Relaxed surfaces of CsLa8Zn4Ge3AsO9 (P21/m)

Miller indices refer to the conventional cell with roughly a = 7.2 Å, b = 4.1 Å, c = 35.3 Å, beta = 93.9°. A slab's termination, or an adsorbate's site, needn't be the most stable one. Unless it was free, the lattice is the bulk crystal's, which may come from another functional.

A (310) slab (10 As, 10 Cs, 30 Ge, 80 La, 90 O and 40 Zn atoms), relaxed in r2SCAN with the first 102 atoms held:
260
Lattice="14.3141 0 0 -1.1744 35.2084 0 0 0 26.6828" pbc="T T F"
Zn 3.573 20.733 11.42
Ge 13.129 20.786 11.447
Zn 10.777 20.704 11.501
As 5.991 20.849 11.484
La 1.205 23.163 11.592
La 8.38 23.167 11.623
O 10.75 23.793 11.633
O 3.605 23.766 11.652
O 1.213 25.555 11.744
O 8.372 25.562 11.749
La 3.6 26.164 11.783
La 10.756 26.183 11.78
Zn 1.214 28.567 11.921
Ge 5.985 28.568 11.92
Zn 8.37 28.569 11.92
Ge 13.143 28.571 11.922
La 3.599 30.969 12.059
La 10.757 30.966 12.06
O 1.214 31.575 12.095
O 8.371 31.574 12.095
O 3.599 33.358 12.198
O 10.756 33.355 12.197
La 1.213 33.943 12.231
La 8.372 33.942 12.234
O 0 0.117 12.308
O 7.16 0.122 12.313
La 4.773 1.504 12.391
La 11.928 1.506 12.388
O 2.387 2.089 12.424
O 9.544 2.092 12.424
O 4.772 3.872 12.526
O 11.929 3.873 12.526
La 2.387 4.479 12.562
La 9.543 4.481 12.562
Ge 0.001 6.879 12.701
Zn 4.772 6.88 12.7
Ge 7.157 6.876 12.699
Zn 11.93 6.878 12.702
La 2.386 9.284 12.839
La 9.545 9.264 12.841
O 4.773 9.892 12.877
O 11.928 9.886 12.872
O 2.381 11.681 12.969
O 9.55 11.654 12.988
La 4.781 12.285 13.029
La 11.921 12.28 12.999
As -0.005 14.599 13.137
Zn 9.523 14.744 13.12
Zn 2.413 14.714 13.201
Ge 7.171 14.661 13.175
Cs 4.764 17.684 13.312
Cs 11.956 17.644 13.37
Zn -0.007 20.613 13.482
As 2.411 20.729 13.545
Ge 9.549 20.667 13.508
Zn 7.197 20.584 13.563
La 4.799 23.048 13.684
La 11.939 23.043 13.653
O 0.025 23.646 13.714
O 7.17 23.674 13.695
O 4.792 25.442 13.81
O 11.947 25.436 13.805
La 0.02 26.044 13.844
La 7.175 26.064 13.842
Ge 2.405 28.449 13.982
Zn 4.79 28.45 13.981
Zn 11.948 28.447 13.983
Ge 9.563 28.452 13.984
La 0.019 30.849 14.12
La 7.177 30.847 14.121
O 4.791 31.454 14.157
O 11.948 31.456 14.157
O 0.019 33.238 14.259
O 7.176 33.236 14.259
La 4.792 33.822 14.295
La 11.947 33.824 14.292
O 3.58 0.003 14.375
O 10.734 -0.003 14.37
La 8.348 1.386 14.449
La 1.193 1.385 14.452
O 5.964 1.973 14.486
O 13.121 1.97 14.485
O 1.192 3.752 14.588
O 8.349 3.754 14.588
La 5.963 4.362 14.623
La 13.121 4.359 14.624
Zn 1.192 6.761 14.762
Ge 3.577 6.756 14.761
Zn 8.35 6.759 14.763
Ge 10.735 6.759 14.763
La 5.964 9.145 14.902
La 13.12 9.164 14.9
O 1.193 9.773 14.939
O 8.348 9.766 14.934
O 5.97 11.535 15.05
O 13.115 11.562 15.031
La 1.201 12.165 15.091
La 8.34 12.161 15.06
Ge 3.591 14.541 15.236
As 10.729 14.479 15.199
Zn 5.943 14.624 15.182
Zn 13.147 14.595 15.263
Cs 4.465 17.709 8.137
Ge 7.506 7.078 8.156
Ge 0.352 7.182 8.164
O 2.312 2.341 8.437
O 9.477 2.316 8.419
Cs 12.058 18.074 8.399
La 9.591 4.581 8.537
Ge -0.306 14.85 8.517
La 4.417 1.68 8.639
La 2.359 4.661 8.605
La 11.861 1.66 8.68
Zn 5.237 7.093 8.681
Zn 12.379 7.127 8.652
O 13.732 0.366 8.819
O 11.746 3.996 8.775
As 6.887 14.837 8.756
O 4.521 3.91 8.863
La 2.474 9.556 8.887
La 9.599 9.573 8.885
O 4.706 10.18 8.991
O 11.799 10.18 9.034
O 9.619 11.846 9.113
La 4.709 12.455 9.068
La 11.846 12.473 9.072
Ge 2.795 20.95 9.106
O 2.532 11.82 9.166
Zn 1.866 14.967 9.247
As 9.807 21.009 9.21
Zn 9.121 14.986 9.392
Ge 2.087 28.688 9.574
Ge 9.205 28.711 9.575
Zn 0.549 20.734 9.701
Zn 7.569 20.868 9.688
La 4.832 23.336 9.711
La 12.03 23.334 9.726
O 7.062 23.896 9.835
O -0.098 23.951 9.829
O 4.911 25.622 9.936
O 12.059 25.62 9.941
La -0.042 26.233 9.881
La 7.125 26.207 9.879
Zn 4.387 28.658 9.987
Zn 11.522 28.712 9.983
La 0.044 31.11 10.123
La 7.175 31.163 10.132
O 7.188 33.54 10.242
La 1.062 1.55 10.297
O 6.126 2.024 10.259
O 12.162 31.599 10.336
O 0.092 33.397 10.295
O 3.823 0.358 10.394
La 8.543 1.574 10.371
O 5.016 31.776 10.39
La 12.133 33.948 10.359
O 10.885 0.461 10.466
O 1.224 4.029 10.486
O 8.417 3.968 10.517
La 6.019 4.512 10.492
La 13.117 4.643 10.534
Zn 1.091 7.025 10.512
Ge 3.587 7.015 10.544
Zn 8.24 6.977 10.5
Ge 10.723 7.029 10.541
La 4.93 34.054 10.528
O 13.173 2.349 10.564
La 5.966 9.4 10.79
La 13.122 9.398 10.778
O 1.199 9.961 10.845
Zn 13.291 14.961 10.844
O 8.342 9.974 10.857
O 5.941 11.822 10.956
O 13.121 11.8 10.968
La 1.172 12.385 10.963
La 8.337 12.388 10.988
As 3.562 14.77 11.008
Ge 10.828 14.803 11.05
Zn 6.072 14.934 11.04
Cs 8.367 17.845 11.114
Cs 1.254 17.779 11.243
Cs 1.152 17.549 15.44
Cs 8.353 17.482 15.569
Zn 10.648 20.394 15.643
Ge 5.892 20.525 15.633
As 13.158 20.557 15.675
La 1.234 22.943 15.72
La 8.383 22.94 15.695
O 3.599 23.528 15.714
O 10.779 23.506 15.727
Zn 3.429 20.367 15.838
O 1.207 25.367 15.838
O 8.378 25.354 15.826
La 3.598 25.93 15.904
La 10.754 25.928 15.893
Ge 5.997 28.299 16.142
Ge 13.133 28.312 16.139
La 3.603 30.684 16.149
O 3.547 32.978 16.119
La 11.79 1.273 16.155
Zn 1.315 28.302 16.17
Zn 8.48 28.351 16.183
La 10.701 30.816 16.19
O 1.182 31.299 16.197
O 8.303 31.36 16.166
O 5.835 34.867 16.217
La 4.587 1.379 16.324
O 11.704 3.552 16.293
O 4.558 3.729 16.346
La 8.177 33.754 16.312
O 12.897 34.97 16.288
O 9.532 1.787 16.44
O 2.314 1.931 16.388
O 10.594 33.303 16.423
La 1.344 33.777 16.386
La 2.362 4.218 16.559
La 9.545 4.165 16.551
Zn 5.198 6.615 16.7
Zn 12.333 6.669 16.696
O 4.661 9.707 16.742
O 11.809 9.705 16.747
La 2.448 9.095 16.802
La 9.595 9.121 16.804
O 9.658 11.432 16.847
O 2.504 11.377 16.853
La 4.69 11.994 16.957
La 11.888 11.991 16.971
Zn 9.151 14.46 16.995
Zn 1.857 14.594 16.982
Ge 0.319 6.64 17.109
Ge 7.515 6.617 17.108
Zn 7.599 20.342 17.291
Zn 0.54 20.361 17.436
As 6.913 14.319 17.473
O -0.126 23.507 17.517
Ge -0.389 14.378 17.577
La 4.874 22.854 17.611
La 12.011 22.873 17.615
O 7.101 23.482 17.57
O 4.921 25.148 17.648
O 12.014 25.148 17.692
La -0.068 25.772 17.796
La 7.121 25.755 17.798
O 12.199 31.418 17.82
As 9.833 20.491 17.927
O 4.974 31.332 17.908
O 2.988 34.962 17.864
Zn 4.341 28.201 18.031
Zn 11.483 28.235 18.002
La 12.303 33.647 18.044
La 4.859 33.668 18.003
La 0.047 30.667 18.078
La 7.129 30.747 18.146
Ge 2.712 20.478 18.166
O 0.093 32.987 18.246
Cs 4.662 17.254 18.284
O 7.243 33.012 18.264
Cs 12.255 17.619 18.546
Ge 2.054 28.146 18.519
Ge 9.214 28.25 18.527

A (11-4) slab (8 As, 8 Cs, 24 Ge, 64 La, 72 O and 32 Zn atoms), relaxed in r2SCAN with the first 104 atoms held:
208
Lattice="8.2601 0 0 -2.0476 37.5245 0 0 0 31.7295" pbc="T T F"
O 1.022 5.816 12.647
O 5.152 5.818 12.646
O 3.094 16.046 12.65
O 7.203 16.066 12.63
As 5.136 19.22 12.723
Ge 1.04 19.287 12.719
Cs -1.063 22.532 12.757
Cs 3.127 22.51 12.802
Ge 1.024 25.754 12.84
As 5.187 25.821 12.836
O 3.09 1.702 12.912
O 7.22 1.699 12.913
O -1.03 28.996 12.909
O 3.12 28.976 12.93
Zn 1.018 11.146 13.201
Zn 5.15 11.144 13.202
O 1.043 31.069 13.413
O 5.177 31.077 13.413
La 3.085 13.801 13.483
La 7.212 13.818 13.475
Ge -1.02 34.318 13.475
Ge 3.108 34.315 13.475
La 1.023 2.668 13.824
La 5.156 2.668 13.826
La 1.042 36.984 13.75
La 5.173 36.982 13.752
Zn -0.983 26.109 14.017
Zn 3.064 26.116 13.964
La 1.029 28.821 14.245
O 1.019 8.323 14.256
O 5.149 8.325 14.255
La 5.19 28.833 14.26
O 3.089 4.388 14.456
O 7.214 4.382 14.455
O 1.024 0.447 14.655
O 5.155 0.446 14.656
La 3.066 17.461 14.652
La 7.227 17.474 14.666
Zn 0.979 20.185 14.894
Zn 5.191 20.179 14.947
La 1.02 6.102 15.087
La 5.147 6.103 15.085
La 3.083 9.313 15.16
La 7.214 9.31 15.161
Ge 1.016 11.977 15.437
Ge 5.147 11.98 15.436
La 1.044 32.476 15.436
La 5.171 32.494 15.428
O 3.078 15.218 15.498
O 7.213 15.225 15.498
Zn -1.023 35.149 15.71
Zn 3.106 35.151 15.709
O 3.084 7.071 15.998
O 7.213 7.068 15.999
O 1.026 17.299 16.002
O 5.135 17.319 15.982
Ge -1.028 20.54 16.071
As 3.068 20.473 16.075
Cs 5.129 23.785 16.109
Cs 1.059 23.763 16.154
Ge -1.045 27.007 16.192
As 3.119 27.074 16.188
O 1.022 2.955 16.264
O 5.151 2.952 16.265
O 1.052 30.229 16.282
O 5.162 30.249 16.261
Zn 3.082 12.397 16.554
Zn 7.21 12.399 16.553
La 1.017 15.054 16.835
La 5.144 15.071 16.827
O -1.026 32.322 16.765
O 3.109 32.33 16.765
Ge 1.04 35.568 16.827
Ge 5.172 35.571 16.827
La 1.021 0.713 17.102
La 5.152 0.711 17.104
La 3.088 3.921 17.178
La 7.215 3.921 17.176
Zn 0.996 27.369 17.316
Zn 5.209 27.362 17.369
O 3.081 9.577 17.607
O 7.211 9.576 17.608
La -1.039 30.074 17.597
La 3.121 30.086 17.612
O 1.021 5.641 17.808
O 5.146 5.635 17.807
O 3.086 1.699 18.008
O 7.216 1.7 18.007
La 0.998 18.714 18.004
La 5.158 18.727 18.018
Zn -1.089 21.438 18.246
Zn 3.123 21.432 18.299
La 3.079 7.355 18.437
La 7.212 7.355 18.439
La 1.015 10.565 18.512
La 5.146 10.563 18.513
Ge 3.079 13.233 18.788
Ge 7.208 13.23 18.789
O 1.01 16.471 18.85
O 5.145 16.478 18.85
La -1.024 33.729 18.788
La 3.103 33.747 18.78
Zn 1.037 36.404 19.061
Zn 5.169 36.402 19.063
Cs 0.769 22.142 8.029
Zn -1.079 32.498 8.329
Zn 5.148 18.096 8.541
Cs 4.934 21.853 8.466
Zn 1.081 18.225 8.638
La 0.944 30.145 8.959
La 5.152 30.145 8.961
As 7.203 19.027 9.054
As -1.26 24.722 9.202
Ge 3.107 17.336 9.289
Zn 3.056 32.9 9.254
O 0.945 0.497 9.835
O 5.072 0.525 9.848
Ge 2.888 24.439 9.93
O 0.979 28.148 9.887
O 5.092 28.149 9.896
Ge 0.823 33.198 9.894
Ge 5.291 33.185 9.906
O 3.043 30.089 10.024
O -1.086 30.016 10.091
Zn 0.685 24.906 10.485
La -1.091 35.884 10.456
La 3.038 35.93 10.481
La 2.926 1.525 10.614
La 7.084 1.534 10.619
Zn 5.096 24.888 10.561
La -1.099 27.603 10.862
La 3.029 27.621 10.874
O 3.079 7.102 11.177
O 7.208 7.105 11.174
O 1.174 3.197 11.35
O 5.337 3.223 11.36
Zn 3.041 18.878 11.388
O 0.961 36.735 11.375
O 5.09 36.735 11.375
La 1.044 16.211 11.519
La 5.121 16.184 11.506
Zn -1.006 19.152 11.514
La 1.014 8.087 11.802
La 5.148 8.09 11.801
La 3.074 4.972 11.929
La 7.197 4.969 11.924
Ge 3.083 10.663 12.114
Ge 7.214 10.663 12.111
La -1.033 31.275 12.125
La 3.103 31.247 12.153
Zn 1.046 33.928 12.243
Zn 5.155 33.931 12.248
O 5.143 14.216 12.441
O 1.023 14.242 12.474
O 1.041 8.36 19.325
O 5.173 8.364 19.316
O 7.213 18.51 19.338
O 3.07 18.518 19.355
O 3.085 4.153 19.487
O 7.226 4.164 19.487
As 1.019 21.714 19.522
Ge 5.141 21.815 19.587
As 1.198 28.302 19.613
O 3.087 31.321 19.641
Ge 4.943 28.246 19.675
O -1.008 31.264 19.731
O 5.169 33.151 19.713
O 1.042 33.194 19.764
Zn 1.016 13.619 20.022
Zn 5.125 13.619 20.021
La 3.075 16.283 20.111
La 7.205 16.253 20.125
Cs 3.053 24.963 20.118
Cs -1.021 24.691 20.169
Zn -1.062 28.225 20.197
Ge -1.028 36.815 20.192
Ge 3.104 36.813 20.196
La 1.007 5.022 20.273
La 5.131 5.022 20.272
La 3.081 1.895 20.429
La 7.212 1.899 20.428
La 5.138 31.218 20.731
La 1.075 31.252 20.746
O 3.323 6.751 20.852
O 7.408 6.782 20.867
O 0.928 10.823 20.903
O 5.06 10.82 20.904
O 1.013 2.908 21.039
O 5.144 2.899 21.031
La 3.085 19.948 21.285
La -1.074 19.96 21.255
Zn 3.122 28.854 21.411
La 0.842 8.504 21.634
La 5.003 8.492 21.625
La 3.008 11.626 21.779
La 7.14 11.674 21.807
O 7.199 17.605 22.11
O 3.064 17.569 22.183
O 2.992 9.475 22.382
O 7.124 9.506 22.403
Ge 0.836 14.381 22.367
Ge 5.287 14.394 22.363
O 5.143 19.521 22.438
O 0.995 19.552 22.432
Zn 3.061 14.681 23.049
La 0.962 17.502 23.257
La 5.171 17.48 23.265
Zn 7.199 15.129 23.899

A (11-4) slab (8 As, 8 Cs, 24 Ge, 64 La, 72 O and 32 Zn atoms), relaxed in r2SCAN with the first 104 atoms held:
208
Lattice="8.2601 0 0 -2.0476 37.5245 0 0 0 31.7295" pbc="T T F"
O 1.022 5.816 12.647
O 5.152 5.818 12.646
O 3.094 16.046 12.65
O 7.203 16.066 12.63
As 5.136 19.22 12.723
Ge 1.04 19.287 12.719
Cs -1.063 22.532 12.757
Cs 3.127 22.51 12.802
Ge 1.024 25.754 12.84
As 5.187 25.821 12.836
O 3.09 1.702 12.912
O 7.22 1.699 12.913
O -1.03 28.996 12.909
O 3.12 28.976 12.93
Zn 1.018 11.146 13.201
Zn 5.15 11.144 13.202
O 1.043 31.069 13.413
O 5.177 31.077 13.413
La 3.085 13.801 13.483
La 7.212 13.818 13.475
Ge -1.02 34.318 13.475
Ge 3.108 34.315 13.475
La 1.023 2.668 13.824
La 5.156 2.668 13.826
La 1.042 36.984 13.75
La 5.173 36.982 13.752
Zn -0.983 26.109 14.017
Zn 3.064 26.116 13.964
La 1.029 28.821 14.245
O 1.019 8.323 14.256
O 5.149 8.325 14.255
La 5.19 28.833 14.26
O 3.089 4.388 14.456
O 7.214 4.382 14.455
O 1.024 0.447 14.655
O 5.155 0.446 14.656
La 3.066 17.461 14.652
La 7.227 17.474 14.666
Zn 0.979 20.185 14.894
Zn 5.191 20.179 14.947
La 1.02 6.102 15.087
La 5.147 6.103 15.085
La 3.083 9.313 15.16
La 7.214 9.31 15.161
Ge 1.016 11.977 15.437
Ge 5.147 11.98 15.436
La 1.044 32.476 15.436
La 5.171 32.494 15.428
O 3.078 15.218 15.498
O 7.213 15.225 15.498
Zn -1.023 35.149 15.71
Zn 3.106 35.151 15.709
O 3.084 7.071 15.998
O 7.213 7.068 15.999
O 1.026 17.299 16.002
O 5.135 17.319 15.982
Ge -1.028 20.54 16.071
As 3.068 20.473 16.075
Cs 5.129 23.785 16.109
Cs 1.059 23.763 16.154
Ge -1.045 27.007 16.192
As 3.119 27.074 16.188
O 1.022 2.955 16.264
O 5.151 2.952 16.265
O 1.052 30.229 16.282
O 5.162 30.249 16.261
Zn 3.082 12.397 16.554
Zn 7.21 12.399 16.553
La 1.017 15.054 16.835
La 5.144 15.071 16.827
O -1.026 32.322 16.765
O 3.109 32.33 16.765
Ge 1.04 35.568 16.827
Ge 5.172 35.571 16.827
La 1.021 0.713 17.102
La 5.152 0.711 17.104
La 3.088 3.921 17.178
La 7.215 3.921 17.176
Zn 0.996 27.369 17.316
Zn 5.209 27.362 17.369
O 3.081 9.577 17.607
O 7.211 9.576 17.608
La -1.039 30.074 17.597
La 3.121 30.086 17.612
O 1.021 5.641 17.808
O 5.146 5.635 17.807
O 3.086 1.699 18.008
O 7.216 1.7 18.007
La 0.998 18.714 18.004
La 5.158 18.727 18.018
Zn -1.089 21.438 18.246
Zn 3.123 21.432 18.299
La 3.079 7.355 18.437
La 7.212 7.355 18.439
La 1.015 10.565 18.512
La 5.146 10.563 18.513
Ge 3.079 13.233 18.788
Ge 7.208 13.23 18.789
O 1.01 16.471 18.85
O 5.145 16.478 18.85
La -1.024 33.729 18.788
La 3.103 33.747 18.78
Zn 1.037 36.404 19.061
Zn 5.169 36.402 19.063
Cs 0.815 22.121 8.054
Cs 4.999 21.935 8.334
Zn -1.071 32.49 8.317
Zn 5.125 18.126 8.552
Zn 1.063 18.223 8.641
La 0.953 30.135 8.963
La 5.164 30.132 8.966
As 7.189 19.047 9.052
As -1.213 24.721 9.214
Ge 3.093 17.326 9.284
Zn 3.063 32.912 9.283
O 0.946 0.498 9.834
O 5.073 0.53 9.847
Ge 2.931 24.422 9.891
O 0.992 28.141 9.891
O 5.105 28.141 9.901
Ge 0.819 33.196 9.894
Ge 5.307 33.182 9.905
O 3.054 30.085 10.019
O -1.075 30.011 10.092
Zn 0.739 24.901 10.491
La -1.09 35.886 10.457
La 3.039 35.94 10.481
La 2.925 1.529 10.614
La 7.087 1.539 10.62
Zn 5.127 24.881 10.553
La -1.084 27.59 10.867
La 3.041 27.604 10.875
O 3.079 7.104 11.176
O 7.208 7.11 11.175
O 1.17 3.195 11.348
O 5.339 3.225 11.36
Zn 3.041 18.88 11.382
O 0.963 36.739 11.374
O 5.091 36.739 11.374
La 1.044 16.212 11.521
La 5.12 16.186 11.505
Zn -1.007 19.158 11.509
La 1.014 8.092 11.806
La 5.147 8.095 11.805
La 3.074 4.976 11.929
La 7.197 4.973 11.924
Ge 3.083 10.648 12.145
Ge 7.214 10.653 12.136
La -1.032 31.272 12.126
La 3.104 31.239 12.156
Zn 1.047 33.926 12.242
Zn 5.154 33.93 12.247
O 5.143 14.215 12.434
O 1.023 14.239 12.47
O 1.04 8.359 19.326
O 5.173 8.363 19.316
O 7.213 18.512 19.337
O 3.069 18.519 19.357
O 3.084 4.15 19.487
O 7.226 4.161 19.488
As 1.018 21.722 19.521
Ge 5.14 21.819 19.589
As 1.199 28.301 19.618
O 3.087 31.325 19.64
Ge 4.943 28.249 19.676
O -1.008 31.271 19.729
O 5.169 33.158 19.722
O 1.042 33.201 19.774
Zn 1.017 13.618 20.022
Zn 5.124 13.618 20.021
La 3.075 16.284 20.108
La 7.205 16.25 20.122
Cs -1.022 24.711 20.143
Cs 3.052 24.965 20.126
Zn -1.063 28.239 20.208
Ge -1.028 36.83 20.157
Ge 3.104 36.833 20.15
La 1.007 5.018 20.273
La 5.13 5.019 20.273
La 3.081 1.892 20.425
La 7.212 1.895 20.424
La 5.138 31.22 20.731
La 1.074 31.254 20.746
O 3.324 6.747 20.851
O 7.404 6.781 20.868
O 0.928 10.819 20.905
O 5.06 10.816 20.906
O 1.013 2.905 21.04
O 5.144 2.896 21.035
La 3.085 19.948 21.288
La -1.073 19.961 21.255
Zn 3.122 28.858 21.408
La 0.84 8.499 21.634
La 5.006 8.487 21.624
La 3.008 11.615 21.777
La 7.14 11.671 21.806
O 7.199 17.604 22.11
O 3.065 17.569 22.188
O 2.992 9.468 22.382
O 7.124 9.504 22.404
Ge 0.826 14.382 22.368
Ge 5.296 14.393 22.366
O 5.144 19.52 22.435
O 0.995 19.551 22.428
Zn 3.061 14.664 23.021
La 0.96 17.502 23.254
La 5.175 17.479 23.262
Zn 7.199 15.13 23.912

A (10-3) slab (4 As, 4 Cs, 12 Ge, 32 La, 36 O and 16 Zn atoms), relaxed in r2SCAN with the first 44 atoms held:
104
Lattice="4.1332 0 0 0 40.0058 0 0 0 28.6617" pbc="T T F"
Ge 1.033 22.926 12.109
O 3.1 10.585 12.199
La 3.1 25.591 12.191
Zn 3.1 16.002 12.366
O 1.033 3.586 12.462
La 1.033 28.812 12.563
O 3.1 1.448 12.656
Ge 3.1 31.496 12.667
Cs 1.033 19.149 12.799
O 1.033 39.148 12.761
Ge 3.1 6.798 12.853
La 1.033 9.472 12.945
O 3.1 36.847 12.863
Zn 3.1 22.32 13.058
O 1.033 34.711 13.057
O 3.1 27.705 13.322
La 3.1 12.685 13.357
As 1.033 15.297 13.414
La 3.1 3.551 13.799
Zn 1.033 6.234 13.902
O 1.033 11.58 14.079
La 1.033 36.796 14.188
La 3.1 39.801 14.473
O 3.1 25.01 14.582
Zn 3.1 30.357 14.76
La 1.033 33.039 14.863
As 3.1 21.293 15.247
O 1.033 8.886 15.34
La 1.033 23.906 15.305
O 3.1 1.88 15.605
Zn 1.033 14.271 15.603
La 3.1 27.119 15.717
Ge 1.033 29.792 15.809
O 1.033 39.749 15.799
Cs 3.1 17.442 15.862
O 3.1 37.448 15.901
Ge 1.033 5.094 15.994
O 1.033 35.142 16.006
La 3.1 7.779 16.099
O 3.1 33.005 16.2
Zn 1.033 20.588 16.295
La 1.033 11 16.471
O 1.033 26.006 16.462
Ge 3.1 13.665 16.553
Zn 3.1 33.771 8.271
La 3.1 2.499 8.641
O 3.1 28.408 8.565
La 1.033 36.253 8.726
As 3.1 24.861 8.933
La 1.033 27.301 9.058
Cs 3.1 21.248 9.202
Ge 1.033 33.12 9.334
O 1.033 12.184 9.376
Zn 1.033 17.592 9.448
O 1.033 2.749 9.472
La 3.1 30.421 9.503
O 3.1 4.561 9.616
Ge 1.033 8.516 9.715
O 1.033 38.161 9.808
La 3.1 11.072 9.854
O 3.1 36.207 9.9
O 3.1 0.74 10.017
Ge 3.1 16.907 10.048
Zn 1.033 24.106 9.978
La 1.033 14.208 10.266
O 1.033 29.466 10.266
La 1.033 5.073 10.55
Zn 3.1 7.794 10.609
O 3.1 13.326 11.041
La 3.1 38.415 10.978
O 1.033 26.727 11.431
La 1.033 1.321 11.456
Zn 1.033 32.045 11.538
La 3.1 34.703 11.765
La 1.033 1.888 16.897
Zn 3.1 4.545 17.124
O 3.1 9.864 17.231
La 3.1 35.269 17.205
O 1.033 23.264 17.62
La 1.033 38.182 17.684
Zn 1.033 28.797 18.053
La 3.1 31.518 18.112
O 3.1 7.125 18.396
La 3.1 22.383 18.396
Ge 1.033 19.683 18.614
O 1.033 35.851 18.645
Zn 3.1 12.485 18.684
O 1.033 0.383 18.762
La 1.033 25.519 18.808
Ge 3.1 28.075 18.947
O 3.1 38.436 18.854
O 1.033 32.029 19.045
La 1.033 6.169 19.159
Zn 3.1 18.999 19.213
O 3.1 33.842 19.19
Ge 3.1 3.47 19.327
O 3.1 24.406 19.286
Cs 1.033 15.343 19.459
La 3.1 9.289 19.604
As 1.033 11.729 19.729
La 3.1 0.337 19.936
La 1.033 34.092 20.021
O 1.033 8.183 20.097
Zn 1.033 2.819 20.391
